Relaxed surfaces of ZnGeAs2 (I-42d)

Miller indices refer to the conventional cell with roughly a = 5.7 Å, c = 11.1 Å. A slab's termination, or an adsorbate's site, needn't be the most stable one. Unless it was free, the lattice is the bulk crystal's, which may come from another functional.

A (101) slab (24 As, 12 Ge and 12 Zn atoms), relaxed in r2SCAN+rVV10 with the first 22 atoms held:
48
Lattice="6.8624 0 0 -2.212 10.2968 0 0 0 29.0605" pbc="T T F"
Zn 4.537 1.05 11.38
Zn 0 6.199 11.38
As 3.404 3.115 12.01
As -1.133 8.264 12.01
Zn 1.106 2.6 12.64
Zn 3.431 7.748 12.64
As -0.03 4.662 13.273
As 2.295 9.811 13.273
Ge 4.537 4.149 13.9
Ge 0 9.298 13.9
As 1.076 1.06 14.53
As 3.401 6.208 14.53
Ge 5.643 0.551 15.16
Ge 1.106 5.699 15.16
As 4.51 2.612 15.787
As -0.027 7.76 15.787
Zn 2.212 2.1 16.42
Zn 4.537 7.249 16.42
As 1.079 4.165 17.05
As 3.404 9.314 17.05
Zn 5.643 3.65 17.68
Zn 1.106 8.798 17.68
As 1.461 6.492 7.175
As 2.014 4.157 7.968
Zn -0.789 6.924 8.016
Zn 5.513 0.977 8.112
As 4.535 8.924 8.175
Ge -0.183 3.092 8.703
Ge 2.34 8.017 8.928
As 1.3 10.212 9.355
As 5.543 5.109 9.529
Ge 3.244 4.644 10.1
Ge -1.083 9.865 10.108
As 0.022 1.656 10.739
As 2.289 6.68 10.893
As 4.44 5.716 18.23
As 2.297 0.617 18.317
Ge -2.175 10.294 18.92
Ge 2.213 5.171 18.971
As 5.71 2.029 19.508
As 0.859 7.162 19.675
Ge 5.29 6.678 20.254
Ge 3.52 1.223 20.389
Zn 2.151 8.942 20.735
As 2.591 3.66 20.953
As 4.572 8.944 20.959
Zn -0.305 3.602 21.15
As 4.643 4.957 21.981
